Relaxed surfaces of LaAgAl2 (Cmcm)

Miller indices refer to the conventional cell with roughly a = 4.4 Å, b = 18.9 Å, c = 4.4 Å. A slab's termination, or an adsorbate's site, needn't be the most stable one. Unless it was free, the lattice is the bulk crystal's, which may come from another functional.

A (150) slab (8 Ag, 16 Al and 8 La atoms), relaxed in r2SCAN:
32
Lattice="4.4735 0 0 0 14.5254 0 0 0 25.5982" pbc="T T F"
Ag 3.355 5.817 8.076
Al 1.118 11.639 8.253
Al 3.355 3.184 8.352
La 3.355 9.342 8.508
La 1.118 0.679 8.758
Al 1.118 6.853 8.784
Al 3.355 12.647 8.992
Ag 1.118 4.225 9.102
Ag 3.355 2.269 10.76
Al 1.118 8.414 10.86
Al 3.355 14.225 11.028
La 3.355 5.833 11.327
La 1.118 11.719 11.52
Al 1.118 3.268 11.592
Al 3.355 9.15 11.942
Ag 1.118 0.623 12.094
Ag 3.355 13.381 13.504
Al 1.118 4.855 13.656
Al 3.355 10.737 14.006
La 3.355 2.286 14.078
La 1.118 8.171 14.271
Al 1.118 14.305 14.57
Al 3.355 5.591 14.738
Ag 1.118 11.736 14.839
Ag 3.355 9.78 16.496
Al 1.118 1.358 16.606
Al 3.355 7.151 16.814
La 3.355 13.326 16.84
La 1.118 4.662 17.09
Al 1.118 10.82 17.246
Al 3.355 2.365 17.346
Ag 1.118 8.188 17.522

A (130) slab (6 Ag, 12 Al and 6 La atoms), relaxed in r2SCAN with the first 10 atoms held:
24
Lattice="4.4735 0 0 0 11.385 0 0 0 26.2778" pbc="T T F"
Ag 1.118 10.386 11.203
La 1.118 6.923 11.448
Al 1.118 3.509 11.729
Al 3.355 4.531 12.485
La 3.355 1.118 12.766
Ag 3.355 9.039 13.011
Al 1.118 10.139 13.824
Al 3.355 6.606 14.018
Ag 1.118 7.706 14.83
La 1.118 4.243 15.075
La 1.118 9.645 8.138
Al 1.118 6.073 8.28
Al 3.355 7.271 8.694
La 3.355 3.863 9.204
Ag 3.355 0.323 9.511
Al 1.118 1.477 10.049
Al 3.355 9.241 10.413
Al 1.118 0.841 15.353
Al 3.355 1.924 15.985
La 3.355 9.869 16.295
Ag 3.355 6.531 16.714
Al 1.118 7.713 17.409
Al 3.355 4.04 17.528
Ag 1.118 5.198 18.115
